Relaxed structures from a DFT study of an adatom of Sn on free-standing monolayer SnS (puckered)

They can include metastable forms and reference structures, such as a clean host or a free molecule. Learned potentials proposed many of the starting structures, and made any amorphous part.

A slab (S50Sn51, charge +2), relaxed in r2SCAN+rVV10:
101
Lattice="19.7938 0 0 0 21.7673 0 0 0 19" pbc="T T F"
Sn 0.065 4.451 7.331
Sn 15.771 4.452 7.328
Sn 0.035 8.733 7.348
Sn 15.801 8.733 7.348
Sn 15.837 0.062 7.442
Sn 19.791 0.062 7.442
Sn 4.001 8.673 7.421
Sn 11.834 8.671 7.421
Sn 0.025 13.002 7.377
Sn 3.994 13.02 7.441
Sn 11.84 13.019 7.441
Sn 15.81 13.001 7.378
Sn 0.035 17.302 7.372
Sn 15.8 17.302 7.372
Sn 3.97 0.037 7.483
Sn 11.866 0.037 7.482
Sn 3.978 4.328 7.458
Sn 7.918 4.315 7.473
Sn 11.858 4.327 7.457
Sn 7.917 8.64 7.456
Sn 7.917 13.022 7.48
Sn 3.974 17.422 7.482
Sn 7.918 17.421 7.495
Sn 11.86 17.422 7.481
Sn 7.918 21.754 7.486
S 17.814 20.026 7.666
S 17.814 2.77 7.753
S 17.815 7.009 7.76
S 17.814 11.284 7.808
S 17.814 15.615 7.824
S 1.945 2.62 7.92
S 5.93 2.589 7.945
S 9.905 2.59 7.945
S 13.89 2.619 7.92
S 5.941 6.905 7.911
S 9.893 6.903 7.91
S 1.996 6.961 7.857
S 13.839 6.961 7.857
S 2.012 11.282 7.854
S 5.955 11.278 7.918
S 9.879 11.278 7.918
S 13.823 11.28 7.854
S 2 15.641 7.894
S 13.835 15.641 7.894
S 5.93 15.692 7.933
S 9.905 15.692 7.932
S 5.918 20.045 7.946
S 9.916 20.046 7.947
S 1.931 20.087 7.875
S 13.903 20.087 7.875
S 15.876 4.883 9.883
S 19.753 4.882 9.885
S 15.84 9.132 9.895
S 19.79 9.133 9.894
S 0.004 13.425 9.922
S 15.831 13.424 9.922
S 15.841 17.803 9.942
S 19.787 17.804 9.943
S 7.918 0.427 10.033
S 3.908 0.468 10.036
S 11.926 0.468 10.035
S 15.928 0.585 10.003
S 19.7 0.586 10.003
S 3.93 4.779 10
S 7.917 4.751 10.018
S 11.906 4.78 10
S 3.953 9.094 9.971
S 7.917 9.078 10.001
S 11.882 9.092 9.97
S 3.965 13.451 9.988
S 7.918 13.487 10.021
S 11.869 13.451 9.987
S 3.908 17.893 10.02
S 7.917 17.855 10.038
S 11.927 17.894 10.019
Sn 17.814 19.314 10.036
Sn 17.813 2.925 10.271
Sn 17.814 6.766 10.308
Sn 2.041 6.621 10.396
Sn 13.794 6.621 10.396
Sn 1.989 10.862 10.391
Sn 13.844 10.861 10.392
Sn 17.815 10.889 10.353
Sn 1.991 15.144 10.424
Sn 13.844 15.144 10.423
Sn 17.814 15.131 10.367
Sn 1.995 19.662 10.4
Sn 13.84 19.662 10.4
Sn 5.955 2.16 10.483
Sn 9.88 2.159 10.484
Sn 2.045 2.313 10.464
Sn 13.788 2.314 10.464
Sn 5.956 6.496 10.453
Sn 9.877 6.496 10.452
Sn 5.948 10.821 10.451
Sn 9.887 10.82 10.451
Sn 5.94 15.209 10.46
Sn 9.895 15.209 10.46
Sn 5.94 19.586 10.48
Sn 9.895 19.586 10.48
Sn 17.813 21.723 11.672

A slab (S50Sn51, charge +2), relaxed in r2SCAN+rVV10:
101
Lattice="19.7938 0 0 0 21.7673 0 0 0 19" pbc="T T F"
Sn 0 17.174 7.197
Sn 0.001 0.146 7.255
Sn 0.001 8.683 7.348
Sn 0.001 12.946 7.346
Sn 7.939 -0.002 7.431
Sn 11.858 0 7.433
Sn 4.02 0.145 7.426
Sn 15.776 0.145 7.427
Sn 7.934 4.32 7.438
Sn 11.861 4.321 7.437
Sn 4.01 4.394 7.353
Sn 15.785 4.394 7.353
Sn 0 4.457 7.37
Sn 4.003 8.685 7.382
Sn 7.95 8.662 7.426
Sn 11.846 8.663 7.427
Sn 15.793 8.685 7.383
Sn 3.996 12.989 7.391
Sn 15.798 12.99 7.391
Sn 3.958 17.418 7.435
Sn 15.836 17.419 7.435
Sn 7.927 13.063 7.47
Sn 11.867 13.063 7.47
Sn 7.917 17.467 7.493
Sn 11.876 17.467 7.492
S 1.906 20.143 7.659
S 17.888 20.144 7.66
S 1.994 2.696 7.816
S 17.8 2.697 7.816
S 2.003 6.957 7.808
S 17.793 6.958 7.807
S 2.002 11.26 7.815
S 17.792 11.26 7.815
S 2.02 15.596 7.798
S 17.773 15.597 7.797
S 5.928 2.584 7.878
S 9.898 2.571 7.904
S 13.867 2.586 7.878
S 5.974 6.939 7.866
S 9.897 6.892 7.886
S 13.82 6.941 7.866
S 5.987 11.285 7.88
S 13.807 11.286 7.88
S 9.897 11.355 7.921
S 5.893 15.745 7.934
S 9.896 15.739 7.935
S 13.901 15.745 7.932
S 9.899 20.024 7.925
S 5.903 20.078 7.875
S 13.892 20.078 7.877
S 0.001 17.715 9.736
S -0.001 0.769 9.828
S 0.001 4.833 9.912
S 3.965 4.804 9.9
S 15.83 4.807 9.899
S 0 9.096 9.89
S 3.976 9.107 9.925
S 15.818 9.107 9.925
S 0 13.407 9.886
S 3.963 13.429 9.936
S 15.83 13.43 9.936
S 7.898 0.42 9.982
S 11.899 0.422 9.985
S 3.882 0.468 9.974
S 15.912 0.47 9.975
S 7.913 4.738 9.98
S 11.882 4.738 9.979
S 7.94 9.098 9.971
S 11.854 9.099 9.971
S 7.904 13.535 10.015
S 11.889 13.536 10.015
S 7.869 17.914 10.031
S 11.925 17.913 10.03
S 3.836 17.978 10.017
S 15.96 17.978 10.017
Sn 1.87 19.481 10.032
Sn 17.926 19.48 10.032
Sn 1.974 15.111 10.343
Sn 17.819 15.113 10.343
Sn 5.943 2.175 10.42
Sn 9.898 2.161 10.441
Sn 13.853 2.179 10.42
Sn 2.123 2.461 10.361
Sn 17.671 2.461 10.361
Sn 5.974 6.517 10.406
Sn 9.897 6.477 10.426
Sn 13.821 6.519 10.406
Sn 1.991 6.586 10.352
Sn 17.805 6.588 10.352
Sn 1.989 10.827 10.362
Sn 5.955 10.829 10.413
Sn 9.897 10.83 10.448
Sn 13.84 10.83 10.413
Sn 17.806 10.828 10.361
Sn 13.874 15.191 10.449
Sn 5.967 19.743 10.417
Sn 13.827 19.741 10.419
Sn 5.919 15.19 10.451
Sn 9.896 15.273 10.461
Sn 9.898 19.602 10.471
Sn 0.001 20.99 11.803

A slab (S50Sn51), relaxed in r2SCAN+rVV10:
101
Lattice="19.7938 0 0 0 21.7673 0 0 0 19" pbc="T T F"
Sn 18.282 19.061 7.116
Sn 16.032 17.352 8.226
Sn 11.872 0.057 8.638
Sn 11.953 17.176 8.582
Sn 7.957 0.026 8.722
Sn 0.157 0.317 8.736
Sn 15.76 0.313 8.661
Sn 0.007 12.965 8.745
Sn 15.804 12.983 8.726
Sn 7.937 17.39 8.682
Sn 3.986 17.55 8.706
Sn 3.999 0.075 8.771
Sn 11.856 4.43 8.817
Sn 15.849 4.473 8.831
Sn 15.834 8.721 8.848
Sn 3.955 12.998 8.795
Sn 7.912 12.973 8.808
Sn 11.876 13.091 8.797
Sn 4.017 4.435 8.878
Sn 7.922 4.418 8.862
Sn 0.052 4.46 8.865
Sn 0.021 8.703 8.873
Sn 3.975 8.683 8.895
Sn 7.914 8.743 8.902
Sn 11.845 8.762 8.865
Sn 19.715 17.291 8.875
S 13.923 20.169 8.912
S 17.874 15.511 8.985
S 13.645 15.248 9.105
S 9.871 15.609 9.137
S 5.894 15.739 9.131
S 1.948 15.778 9.09
S 9.93 20.047 9.051
S 1.972 20.144 9.129
S 5.957 20.065 9.143
S 9.901 2.673 9.222
S 13.867 2.696 9.209
S 17.839 2.737 9.237
S 13.834 11.29 9.236
S 17.837 11.267 9.233
S 17.918 20.465 9.202
S 2.026 2.709 9.32
S 5.965 2.657 9.269
S 9.887 7.003 9.32
S 13.839 7.016 9.293
S 17.824 6.98 9.309
S 9.775 11.211 9.332
S 1.999 11.266 9.285
S 5.893 11.294 9.309
S 1.993 6.964 9.352
S 5.928 6.954 9.359
S 15.96 17.905 10.762
S 11.987 17.832 11.059
S 11.917 0.414 11.193
S 15.85 0.513 11.212
S 15.826 13.459 11.244
S 3.934 17.946 11.235
S 7.96 17.87 11.199
S 3.982 0.435 11.32
S 7.966 0.403 11.267
S 0.056 0.559 11.325
S 3.913 13.591 11.288
S 7.858 13.559 11.315
S 19.781 13.551 11.251
S 19.726 17.936 11.271
S 0.006 4.809 11.412
S 3.983 4.788 11.423
S 7.941 4.79 11.409
S 11.883 4.805 11.357
S 15.822 4.826 11.372
S 0.003 9.147 11.403
S 3.941 9.136 11.433
S 11.86 9.179 11.402
S 15.837 9.167 11.374
S 11.759 13.374 11.373
Sn 13.972 19.554 11.401
S 7.84 9.094 11.45
Sn 13.758 15.147 11.621
Sn 17.734 15.245 11.57
Sn 10.007 19.561 11.567
Sn 1.994 19.738 11.646
Sn 9.949 2.126 11.727
Sn 13.848 2.173 11.727
Sn 9.861 15.234 11.69
Sn 1.946 15.298 11.658
Sn 5.91 15.334 11.668
Sn 5.99 19.614 11.672
Sn 17.732 19.596 11.653
Sn 5.998 2.145 11.774
Sn 2.041 2.232 11.846
Sn 17.837 2.239 11.757
Sn 9.904 6.527 11.842
Sn 17.811 6.547 11.839
Sn 13.841 6.553 11.816
Sn 1.972 10.88 11.819
Sn 5.915 10.86 11.847
Sn 9.848 10.883 11.848
Sn 13.838 10.912 11.78
Sn 17.811 10.902 11.776
Sn 2.011 6.516 11.879
Sn 5.971 6.53 11.884

A slab (S50Sn51), relaxed in r2SCAN+rVV10:
101
Lattice="19.7938 0 0 0 21.7673 0 0 0 19" pbc="T T F"
S 17.719 3.083 7.4
Sn 0.078 4.511 7.616
Sn 15.716 4.744 7.59
Sn 15.76 21.51 7.648
Sn 11.801 4.519 7.827
Sn 15.755 8.848 7.775
Sn 0.074 8.897 7.84
Sn 11.844 0.05 7.875
Sn 7.831 4.372 7.924
Sn 11.762 8.83 7.946
Sn 15.812 13.107 7.949
Sn 15.799 17.335 7.945
Sn 7.907 0.011 7.997
Sn 3.823 4.265 7.995
Sn 3.955 8.775 7.988
Sn 7.812 8.794 8.005
Sn 11.822 12.959 7.99
Sn 0.026 13.175 7.982
Sn 11.856 17.343 7.997
Sn 19.779 17.472 8.046
S 13.839 2.861 8.083
S 17.844 7.19 8.092
Sn 7.881 13.104 8.073
Sn 3.956 13.198 8.067
Sn 7.98 17.252 8.07
Sn 3.977 17.439 8.09
Sn 3.96 21.566 8.054
Sn 19.733 21.614 8.143
S 9.88 2.696 8.308
S 13.882 7.048 8.331
S 17.836 11.413 8.335
S 13.773 19.956 8.272
S 1.795 2.546 8.373
S 5.865 2.615 8.39
S 5.865 6.983 8.4
S 1.969 7.08 8.386
S 9.783 7.078 8.375
S 13.867 11.316 8.395
S 1.998 11.434 8.449
S 13.81 15.607 8.413
S 17.808 15.672 8.43
S 17.708 19.865 8.362
S 9.918 20.088 8.385
S 10.006 11.1 8.469
S 5.87 11.418 8.506
S 6.241 15.347 8.534
S 9.959 15.579 8.538
S 1.958 15.745 8.515
S 6.011 19.987 8.499
S 2.341 19.542 8.578
Sn 18.032 1.76 9.52
S 15.84 0.587 10.061
S 16.014 4.926 10.194
S 19.667 4.992 10.19
S 15.882 9.201 10.33
S 11.978 0.599 10.367
S 11.853 4.934 10.38
S 19.779 9.239 10.394
S 7.952 0.516 10.511
S 3.844 4.788 10.512
S 7.866 4.801 10.456
S 11.987 8.998 10.506
S 3.902 9.168 10.535
S 11.93 13.376 10.536
S 15.829 13.489 10.489
S 19.772 13.541 10.528
S 15.748 17.779 10.469
S 11.903 17.89 10.516
S 3.962 0.438 10.556
Sn 13.935 2.405 10.592
Sn 17.771 6.97 10.637
S 7.812 9.184 10.555
S 8.139 13.19 10.622
S 3.916 13.583 10.621
S 4.348 17.438 10.622
S 8.06 17.848 10.584
S 19.689 17.88 10.597
S 0.384 21.553 10.716
Sn 9.941 2.272 10.84
Sn 13.855 19.608 10.825
Sn 1.898 1.985 10.899
Sn 5.939 2.2 10.926
Sn 5.866 6.507 10.913
Sn 1.956 6.606 10.901
Sn 9.817 6.581 10.887
Sn 13.72 6.781 10.855
Sn 13.832 10.852 10.919
Sn 17.811 10.991 10.859
Sn 13.848 15.193 10.946
Sn 17.694 19.572 10.926
Sn 9.958 19.652 10.918
Sn 1.968 10.947 10.957
Sn 5.873 10.92 11.025
Sn 9.79 10.93 11
Sn 1.943 15.296 11.038
Sn 17.783 15.258 10.962
Sn 6.023 19.442 11.02
Sn 9.94 15.043 11.056
Sn 5.931 15.283 11.066
Sn 1.985 19.518 11.109
Sn 17.865 3.735 11.6

A slab (S50Sn51), relaxed in r2SCAN+rVV10:
101
Lattice="19.7938 0 0 0 21.7673 0 0 0 19" pbc="T T F"
Sn 18.286 0.737 7.176
Sn 1.142 0.602 8.395
Sn 3.986 21.557 8.36
Sn 15.46 0.041 8.508
Sn 0.027 17.369 8.497
Sn 7.935 4.446 8.642
Sn 15.674 4.512 8.597
Sn 4.118 4.616 8.596
Sn 19.784 4.743 8.619
Sn 4.011 17.382 8.626
Sn 15.831 17.382 8.571
S 17.682 20.383 8.614
Sn 7.843 21.575 8.626
Sn 11.723 21.732 8.619
Sn 11.756 4.46 8.663
Sn 15.798 8.774 8.74
Sn 19.765 8.826 8.74
Sn 15.833 13.047 8.744
Sn 19.787 13.066 8.71
Sn 11.848 17.321 8.743
Sn 3.97 8.831 8.768
Sn 11.869 8.798 8.809
Sn 7.938 8.85 8.796
Sn 11.899 13.032 8.819
Sn 3.969 13.11 8.776
Sn 7.936 17.269 8.786
S 2.327 19.525 8.802
S 17.822 2.718 8.857
Sn 7.931 13.122 8.867
S 5.948 2.748 8.956
S 13.75 2.759 9.021
S 13.684 19.962 9.011
S 9.848 2.662 9.053
S 1.959 3.03 9.065
S 1.949 7.051 9.127
S 1.952 15.662 9.058
S 17.799 15.661 9.051
S 6.068 19.721 9.128
S 9.867 19.945 9.121
S 13.878 6.962 9.151
S 5.95 7.09 9.185
S 9.88 7.094 9.215
S 17.8 7.055 9.161
S 17.81 11.317 9.182
S 1.976 11.351 9.199
S 13.898 15.678 9.163
S 9.989 11.273 9.292
S 13.891 11.303 9.259
S 5.918 11.366 9.262
S 6.107 15.435 9.267
S 9.961 15.531 9.298
S 0.24 0.489 10.775
S 3.957 0.467 10.861
S 15.771 0.526 11.016
S 19.748 18.012 10.966
S 15.959 18.073 11.035
S 7.86 0.425 11.116
S 11.845 0.477 11.126
S 15.881 4.724 11.14
S 3.965 4.878 11.145
S 7.902 4.827 11.194
S 11.826 4.826 11.215
S 19.738 4.853 11.168
S 19.767 13.534 11.226
S 4.074 17.627 11.208
Sn 17.904 19.913 11.195
Sn 17.902 2.118 11.346
S 15.855 9.136 11.281
S 3.922 9.163 11.305
S 7.905 9.208 11.348
S 19.785 9.165 11.279
S 15.888 13.526 11.266
S 3.896 13.551 11.31
S 8.012 17.723 11.334
S 11.907 17.845 11.262
Sn 2.103 19.525 11.339
S 11.956 9.079 11.357
S 8.013 13.353 11.427
S 12.001 13.48 11.359
Sn 2.101 2.2 11.549
Sn 5.903 2.16 11.458
Sn 13.805 2.251 11.546
Sn 9.83 2.166 11.57
Sn 1.966 6.576 11.649
Sn 1.946 15.314 11.612
Sn 17.833 15.317 11.594
Sn 6 19.422 11.649
Sn 13.886 19.635 11.556
Sn 9.866 6.549 11.723
Sn 13.852 6.499 11.665
Sn 17.761 6.54 11.681
Sn 5.952 6.557 11.7
Sn 1.957 10.919 11.729
Sn 17.806 10.9 11.717
Sn 13.929 15.253 11.699
Sn 9.925 19.546 11.669
Sn 5.921 10.914 11.784
Sn 9.935 10.881 11.809
Sn 13.883 10.852 11.788
Sn 9.957 15.146 11.824
Sn 5.97 15.188 11.781

A slab (S50Sn51, charge +1, net moment 1 μB), relaxed in r2SCAN+rVV10:
101
Lattice="19.7938 0 0 0 21.7673 0 0 0 19" pbc="T T F"
Sn 3.993 4.391 7.149
Sn 19.763 17.31 7.145
Sn 7.947 0.003 7.208
Sn 19.761 0.049 7.158
Sn 4.007 0.132 7.206
Sn 7.943 4.34 7.193
Sn 11.877 4.333 7.211
Sn 0.005 4.404 7.192
Sn 15.817 4.355 7.192
Sn 3.98 8.694 7.17
Sn 7.936 8.694 7.188
Sn 11.872 8.683 7.2
Sn 15.814 8.696 7.187
Sn 19.79 8.695 7.165
Sn 3.97 13.02 7.188
Sn 15.815 13.033 7.192
Sn 19.79 13.003 7.173
Sn 7.92 13.053 7.218
Sn 11.864 13.066 7.219
Sn 3.954 17.404 7.222
Sn 11.871 17.428 7.238
Sn 15.822 17.4 7.237
Sn 11.898 21.755 7.237
Sn 15.838 0.045 7.27
Sn 7.909 17.463 7.254
S 1.934 20.107 7.521
S 5.943 2.609 7.629
S 2.003 2.684 7.606
S 9.901 6.945 7.638
S 13.848 6.945 7.644
S 1.988 6.964 7.608
S 5.96 6.963 7.626
S 17.799 6.971 7.621
S 1.989 11.29 7.617
S 5.956 11.303 7.637
S 13.828 11.32 7.646
S 17.802 11.295 7.621
S 17.799 15.627 7.633
S 1.989 15.651 7.628
S 5.911 20.082 7.645
S 9.903 2.59 7.658
S 13.858 2.607 7.672
S 17.821 2.648 7.676
S 9.889 11.33 7.654
S 5.908 15.722 7.69
S 9.875 15.719 7.676
S 13.858 15.681 7.658
S 9.91 20.025 7.68
S 13.894 20.039 7.695
S 17.863 20.084 7.664
S 7.912 0.431 9.748
S 3.936 0.493 9.739
S 0.017 0.689 9.715
S 0.005 4.833 9.728
S 3.972 4.812 9.692
S 7.919 4.777 9.725
S 11.871 4.78 9.746
S 15.844 4.797 9.729
S 0 9.122 9.702
S 3.968 9.124 9.707
S 7.927 9.126 9.727
S 11.87 9.125 9.736
S 15.82 9.137 9.722
S 0.002 13.444 9.71
S 3.962 13.455 9.726
S 15.827 13.468 9.732
S 19.79 17.787 9.69
S 11.881 0.432 9.772
S 15.859 0.489 9.808
S 7.905 13.508 9.757
S 11.862 13.516 9.754
S 15.86 17.823 9.779
S 3.899 17.933 9.791
S 7.879 17.914 9.786
S 11.89 17.854 9.777
Sn 1.925 19.454 9.905
Sn 1.997 6.571 10.148
Sn 5.959 2.2 10.169
Sn 9.906 2.172 10.194
Sn 13.829 2.184 10.211
Sn 2.088 2.382 10.171
Sn 17.69 2.38 10.218
Sn 5.964 6.535 10.161
Sn 9.893 6.517 10.175
Sn 13.834 6.527 10.179
Sn 17.815 6.574 10.158
Sn 1.985 10.85 10.154
Sn 5.945 10.851 10.17
Sn 9.898 10.858 10.185
Sn 13.843 10.866 10.178
Sn 17.809 10.856 10.157
Sn 1.969 15.154 10.161
Sn 5.932 15.188 10.206
Sn 9.895 15.247 10.202
Sn 13.859 15.228 10.192
Sn 17.805 15.166 10.168
Sn 9.91 19.597 10.217
Sn 13.872 19.572 10.22
Sn 17.828 19.58 10.183
Sn 5.969 19.726 10.183
Sn 0.669 21.19 11.855

A slab (S50Sn51, charge +1, net moment 1 μB), relaxed in r2SCAN+rVV10:
101
Lattice="19.7938 0 0 0 21.7673 0 0 0 19" pbc="T T F"
Sn 3.984 13.019 7.229
Sn 7.915 12.983 7.245
Sn 11.85 13.017 7.229
Sn 0.022 13.075 7.212
Sn 15.815 13.073 7.213
Sn 3.934 8.633 7.343
Sn 11.894 8.64 7.337
Sn 0.046 8.741 7.261
Sn 7.915 8.657 7.332
Sn 15.792 8.745 7.26
Sn 0.012 17.409 7.269
Sn 3.992 17.383 7.255
Sn 7.92 17.35 7.255
Sn 11.846 17.381 7.257
Sn 15.823 17.408 7.269
Sn 7.92 0.038 7.387
Sn 11.863 0.001 7.397
Sn 7.916 4.349 7.415
Sn 0.052 21.712 7.373
Sn 15.787 21.717 7.38
Sn 3.977 21.764 7.391
Sn 3.926 4.395 7.46
Sn 11.907 4.399 7.458
Sn 15.965 4.237 7.596
Sn 19.665 4.235 7.603
S 17.816 11.348 7.643
S 17.816 7.084 7.702
S 1.989 11.322 7.698
S 5.92 11.251 7.704
S 9.912 11.251 7.703
S 13.848 11.318 7.698
S 5.969 15.608 7.681
S 9.871 15.608 7.682
S 1.99 15.672 7.677
S 13.846 15.668 7.678
S 17.814 15.67 7.678
S 5.924 6.937 7.832
S 9.907 6.939 7.831
S 2.04 19.955 7.761
S 13.8 19.961 7.769
S 17.814 20.038 7.803
S 5.95 20.053 7.776
S 9.891 20.055 7.777
S 1.933 2.648 7.926
S 5.911 2.647 7.876
S 9.923 2.65 7.875
S 13.902 2.654 7.924
S 1.918 6.92 7.864
S 13.912 6.929 7.856
S 17.814 2.428 8.207
S 0.003 13.503 9.748
S 15.833 13.5 9.749
S 15.852 9.258 9.797
S 19.779 9.259 9.797
S 7.918 13.414 9.777
S 3.959 13.479 9.764
S 11.877 13.475 9.764
S 0.009 17.794 9.819
S 4.014 17.752 9.794
S 7.92 17.793 9.796
S 11.824 17.751 9.795
S 15.827 17.792 9.819
S 0.204 0.226 9.926
S 15.634 0.236 9.936
S 3.98 0.413 9.943
S 7.919 0.431 9.934
S 11.858 0.421 9.948
S 3.928 9.153 9.861
S 7.916 9.155 9.853
S 11.904 9.155 9.856
S 7.916 4.804 9.953
S 3.929 4.853 9.998
S 11.905 4.857 9.996
S 15.929 4.99 10.083
S 19.694 4.972 10.097
Sn 17.814 7.199 10.244
Sn 2.025 10.986 10.241
Sn 13.808 10.986 10.24
Sn 17.816 11.089 10.19
Sn 2 15.236 10.211
Sn 5.956 15.193 10.219
Sn 9.88 15.189 10.22
Sn 13.836 15.233 10.212
Sn 17.815 15.242 10.209
Sn 5.948 10.898 10.252
Sn 9.882 10.899 10.251
Sn 2.02 19.499 10.297
Sn 5.953 19.504 10.289
Sn 9.885 19.505 10.29
Sn 13.816 19.494 10.302
Sn 17.816 19.477 10.311
Sn 2.03 2.102 10.422
Sn 13.807 2.114 10.422
Sn 5.957 2.156 10.393
Sn 9.879 2.161 10.393
Sn 5.955 6.546 10.379
Sn 9.877 6.548 10.378
Sn 2.052 6.688 10.415
Sn 13.777 6.703 10.408
Sn 17.814 1.532 10.632
Sn 17.801 4.38 11.788

A slab (S50Sn51, charge +2), relaxed in HSE06:
101
Lattice="19.8228 0 0 0 22.1929 0 0 0 19" pbc="T T F"
Sn 0.074 4.559 7.339
Sn 15.785 4.559 7.34
Sn 0.034 8.908 7.37
Sn 4.011 8.855 7.434
Sn 11.849 8.855 7.435
Sn 15.825 8.908 7.37
Sn 0.023 13.255 7.399
Sn 15.836 13.255 7.4
Sn 0.027 17.644 7.385
Sn 15.832 17.644 7.385
Sn 7.93 0.001 7.495
Sn -0.001 0.078 7.453
Sn 3.979 0.06 7.496
Sn 11.88 0.06 7.496
Sn 15.86 0.078 7.453
Sn 3.987 4.421 7.466
Sn 7.929 4.417 7.48
Sn 11.872 4.421 7.466
Sn 7.93 8.817 7.467
Sn 3.998 13.284 7.457
Sn 7.93 13.296 7.492
Sn 11.861 13.284 7.457
Sn 3.973 17.776 7.496
Sn 7.93 17.784 7.512
Sn 11.886 17.776 7.497
S 17.841 2.886 7.7
S 17.841 7.177 7.731
S 17.841 20.472 7.653
S 2.006 7.138 7.818
S 13.853 7.138 7.818
S 2.015 11.538 7.823
S 13.844 11.538 7.823
S 17.841 11.533 7.785
S 17.841 15.957 7.805
S 1.952 2.71 7.886
S 5.943 2.682 7.904
S 9.916 2.682 7.904
S 13.907 2.71 7.886
S 5.951 7.077 7.871
S 9.908 7.077 7.871
S 5.966 11.548 7.885
S 9.893 11.548 7.885
S 1.994 15.991 7.872
S 13.865 15.991 7.872
S 5.935 16.054 7.904
S 9.924 16.054 7.904
S 1.935 20.537 7.853
S 5.926 20.484 7.912
S 9.933 20.484 7.912
S 13.924 20.537 7.853
S 15.892 5.003 9.887
S 19.79 5.003 9.887
S 0.001 9.336 9.909
S 15.858 9.336 9.909
S 0.002 13.718 9.937
S 15.857 13.718 9.937
S 15.878 18.213 9.947
S 19.804 18.213 9.947
S 3.923 0.531 10.04
S 7.929 0.479 10.033
S 11.936 0.531 10.04
S 15.976 0.657 10.005
S 19.706 0.656 10.005
S 3.935 4.906 10
S 7.929 4.89 10.016
S 11.924 4.906 10
S 3.966 9.311 9.974
S 7.93 9.295 10.002
S 11.893 9.311 9.975
S 3.969 13.761 9.995
S 7.93 13.806 10.022
S 11.89 13.761 9.995
S 3.91 18.298 10.024
S 7.93 18.26 10.045
S 11.949 18.298 10.024
Sn 17.841 19.721 10.002
Sn 17.841 2.939 10.214
Sn 2.032 6.742 10.346
Sn 13.827 6.742 10.346
Sn 17.841 6.858 10.266
Sn 17.841 11.086 10.321
Sn 17.841 15.425 10.339
Sn 5.97 2.223 10.437
Sn 9.888 2.223 10.437
Sn 2.067 2.381 10.421
Sn 13.792 2.381 10.421
Sn 5.963 6.636 10.405
Sn 9.895 6.636 10.405
Sn 5.957 11.041 10.408
Sn 9.902 11.041 10.408
Sn 1.994 11.07 10.352
Sn 13.866 11.07 10.352
Sn 1.986 15.443 10.392
Sn 13.874 15.443 10.392
Sn 5.945 15.522 10.422
Sn 9.914 15.522 10.422
Sn 5.949 19.994 10.438
Sn 9.91 19.994 10.439
Sn 1.996 20.058 10.365
Sn 13.863 20.058 10.366
Sn 17.841 22.116 11.661

A slab (S50Sn51, charge +2), relaxed in HSE06:
101
Lattice="19.8228 0 0 0 22.1929 0 0 0 19" pbc="T T F"
Sn 0 17.479 7.193
Sn 0 0.147 7.299
Sn 4.017 4.488 7.396
Sn 15.806 4.488 7.396
Sn 0 4.556 7.41
Sn 0 8.858 7.389
Sn 4.008 8.858 7.422
Sn 15.815 8.858 7.422
Sn 0 13.19 7.38
Sn 4.002 13.243 7.427
Sn 15.821 13.243 7.427
Sn 7.95 0.013 7.469
Sn 11.873 0.013 7.469
Sn 4.026 0.167 7.468
Sn 15.797 0.167 7.468
Sn 7.949 4.414 7.468
Sn 11.874 4.414 7.468
Sn 7.957 8.837 7.461
Sn 11.866 8.837 7.461
Sn 7.941 13.327 7.509
Sn 11.882 13.327 7.509
Sn 3.953 17.754 7.471
Sn 7.925 17.835 7.543
Sn 11.898 17.835 7.543
Sn 15.87 17.754 7.471
S 1.916 20.586 7.679
S 17.907 20.586 7.68
S 1.994 2.791 7.81
S 17.829 2.791 7.81
S 2.005 7.129 7.8
S 17.818 7.129 7.8
S 2.007 11.508 7.808
S 17.816 11.508 7.808
S 2.023 15.92 7.786
S 17.8 15.92 7.786
S 5.944 2.679 7.864
S 9.911 2.657 7.889
S 13.879 2.679 7.864
S 5.98 7.106 7.854
S 9.911 7.072 7.873
S 13.843 7.106 7.855
S 5.999 11.546 7.874
S 13.824 11.546 7.874
S 9.911 11.613 7.917
S 5.9 16.098 7.94
S 9.911 16.109 7.938
S 13.923 16.098 7.94
S 5.906 20.522 7.868
S 9.912 20.457 7.914
S 13.917 20.521 7.868
S 0 18.086 9.721
S 0 0.797 9.864
S 3.966 4.926 9.936
S 15.857 4.926 9.936
S 0 4.969 9.945
S 0 9.303 9.924
S 0 13.69 9.913
S 3.904 0.545 10.003
S 7.909 0.469 10.011
S 11.914 0.469 10.011
S 15.919 0.545 10.003
S 7.928 4.872 10.001
S 11.895 4.872 10.001
S 3.984 9.317 9.956
S 7.949 9.31 9.998
S 11.874 9.31 9.998
S 15.839 9.317 9.956
S 3.967 13.724 9.965
S 15.856 13.724 9.964
S 7.918 13.846 10.043
S 11.905 13.846 10.043
S 3.815 18.386 10.04
S 16.008 18.386 10.039
Sn 1.838 19.853 10.024
Sn 17.985 19.853 10.025
S 7.874 18.331 10.069
S 11.949 18.331 10.069
Sn 2.129 2.519 10.343
Sn 17.694 2.519 10.343
Sn 1.994 6.718 10.336
Sn 17.829 6.718 10.336
Sn 1.991 11.037 10.346
Sn 17.832 11.037 10.346
Sn 1.973 15.4 10.327
Sn 17.85 15.4 10.327
Sn 5.962 2.243 10.401
Sn 9.911 2.213 10.418
Sn 13.861 2.243 10.401
Sn 5.981 6.648 10.385
Sn 9.911 6.615 10.405
Sn 13.842 6.648 10.385
Sn 5.964 11.043 10.397
Sn 9.911 11.042 10.434
Sn 13.859 11.043 10.397
Sn 5.92 15.492 10.445
Sn 13.903 15.492 10.445
Sn 5.962 20.153 10.402
Sn 13.861 20.153 10.402
Sn 9.911 15.586 10.451
Sn 9.911 20.019 10.457
Sn 0 21.395 11.807
